Relaxed structures: GaSb/Hg0.0625Zn0.9375Se0.125Te0.875 on GaSb(110)

Each layer is strained to the substrate's lattice, and an alloy is one quasirandom cell.

Bulk Hg0.0625Zn0.9375Se0.125Te0.875, strained in its (110) plane (1 Hg, 2 Se, 14 Te and 15 Zn atoms), relaxed in r2SCAN+rVV10:
32
Lattice="8.6394 0 0 0 12.218 0 0 0 8.522" pbc="T T T"
Hg 0.004 0.012 1.064
Te 2.182 4.557 1.083
Te 6.464 4.563 1.085
Zn 0.011 6.071 1.078
Zn 4.317 6.101 1.062
Te 2.28 10.631 1.079
Te 6.352 10.63 1.08
Zn 4.3 0.109 1.168
Se 4.3 1.564 3.217
Zn 6.36 2.995 3.215
Te 0.014 7.607 3.216
Te 4.304 7.592 3.226
Zn 2.166 9.128 3.219
Zn 6.47 9.109 3.231
Te 0.014 1.663 3.308
Zn 2.271 3.075 3.3
Zn 4.321 0.081 5.234
Se 2.189 4.581 5.306
Te 6.452 4.591 5.309
Zn 0.096 5.998 5.316
Zn 4.223 6.012 5.322
Te 2.176 10.728 5.309
Te 6.465 10.725 5.313
Zn 0.001 12.213 5.317
Te 0.022 1.661 7.339
Te 4.303 1.556 7.447
Zn 6.452 3.074 7.442
Zn 2.196 3.16 7.35
Te 0.018 7.608 7.44
Te 4.305 7.592 7.422
Zn 6.461 9.128 7.423
Zn 2.183 9.152 7.43

A superlattice of the two layers (32 Ga, 2 Hg, 32 Sb, 4 Se, 28 Te and 30 Zn atoms), relaxed in r2SCAN:
128
Lattice="8.6394 0 0 0 12.218 0 0 0 34.3228" pbc="T T T"
Sb 2.155 4.62 1.018
Sb 2.151 10.713 1.048
Sb 6.48 10.712 1.018
Ga 4.311 0 1.107
Sb 6.477 4.617 1.058
Ga 8.637 6.127 1.144
Ga 0 0.009 1.151
Ga 4.314 6.117 1.159
Sb 4.316 1.611 3.212
Sb 8.63 1.617 3.236
Ga 2.154 3.141 3.204
Ga 6.471 3.149 3.24
Sb 4.316 7.735 3.239
Sb 8.631 7.739 3.233
Ga 2.156 9.261 3.242
Ga 6.471 9.272 3.226
Ga 4.314 0.087 5.382
Ga 8.635 0.084 5.384
Sb 2.156 4.661 5.377
Sb 6.472 4.666 5.401
Ga 4.314 6.191 5.383
Ga 8.635 6.192 5.383
Sb 2.155 10.776 5.405
Sb 6.474 10.777 5.398
Sb 8.632 1.621 7.529
Ga 2.154 3.144 7.547
Sb 4.311 7.716 7.542
Sb 4.311 1.613 7.55
Ga 6.469 3.142 7.558
Sb 8.633 7.716 7.55
Ga 2.153 9.245 7.56
Ga 6.47 9.244 7.555
Ga 4.314 0.087 9.718
Ga 8.635 0.085 9.669
Sb 2.156 4.664 9.717
Sb 6.472 4.665 9.718
Ga 4.314 6.194 9.7
Ga 8.634 6.192 9.716
Sb 2.153 10.778 9.714
Sb 6.476 10.778 9.713
Sb 8.635 1.604 11.822
Sb 4.313 7.741 11.84
Sb 4.314 1.603 11.893
Ga 2.154 3.133 11.881
Ga 6.475 3.13 11.873
Sb 8.634 7.723 11.874
Ga 2.15 9.257 11.878
Ga 6.477 9.256 11.88
Ga 8.638 0.078 13.966
Sb 2.164 4.693 14.024
Sb 6.468 4.697 14.004
Ga 4.315 6.218 13.982
Ga 4.316 0.086 14.07
Ga 8.636 6.221 14.05
Sb 2.158 10.771 14.05
Sb 6.477 10.772 14.053
Sb 8.633 1.674 16.046
Ga 2.202 3.094 16.124
Ga 6.431 3.103 16.097
Ga 2.179 9.145 16.138
Ga 6.459 9.154 16.148
Sb 4.321 7.624 16.196
Sb 4.32 1.542 16.275
Sb 8.637 7.657 16.263
Hg 8.634 0.055 18.195
Zn 0.015 6.052 18.321
Zn 4.325 6.08 18.284
Te 2.184 4.507 18.413
Te 6.471 4.504 18.377
Te 2.257 10.595 18.389
Te 6.369 10.592 18.414
Zn 4.302 0.08 18.45
Se 4.302 1.487 20.538
Zn 6.374 2.89 20.508
Te 0.021 7.513 20.522
Te 4.305 7.496 20.514
Zn 2.17 9.035 20.504
Zn 6.476 9.001 20.52
Te 0.023 1.556 20.589
Zn 2.266 2.979 20.619
Zn 4.339 12.213 22.535
Se 2.19 4.505 22.607
Te 6.459 4.506 22.591
Zn 0.097 5.918 22.623
Zn 4.229 5.93 22.622
Te 2.194 10.641 22.593
Te 6.48 10.638 22.591
Zn 0.018 12.129 22.615
Te 0.038 1.565 24.649
Zn 2.209 3.07 24.635
Te 4.32 1.475 24.738
Zn 6.475 2.989 24.729
Te 0.027 7.533 24.736
Te 4.318 7.508 24.722
Zn 6.47 9.049 24.7
Zn 2.197 9.069 24.716
Te 2.19 4.477 26.884
Te 6.479 4.481 26.893
Zn 0.022 5.992 26.889
Zn 4.33 6.015 26.886
Te 2.286 10.548 26.889
Te 6.356 10.547 26.882
Hg 0.007 12.15 26.917
Zn 4.304 0.025 26.971
Se 4.305 1.492 29.005
Zn 6.364 2.921 29.027
Te 0.017 7.524 29.028
Zn 2.173 9.041 29.025
Zn 6.472 9.024 29.027
Zn 2.275 2.996 29.093
Te 4.31 7.5 29.057
Te 0.017 1.588 29.165
Zn 4.326 0.001 31.008
Se 2.185 4.486 31.104
Te 6.455 4.492 31.133
Zn 0.095 5.892 31.109
Te 6.463 10.649 31.092
Te 2.184 10.652 31.099
Zn 4.224 5.924 31.165
Zn 0.002 12.125 31.167
Te 4.301 1.52 33.193
Zn 2.162 3.128 33.203
Te 0.015 7.569 33.195
Te 4.301 7.583 33.237
Te 0.018 1.518 33.263
Zn 6.477 3.033 33.323
Zn 6.478 9.13 33.266
Zn 2.159 9.16 33.288
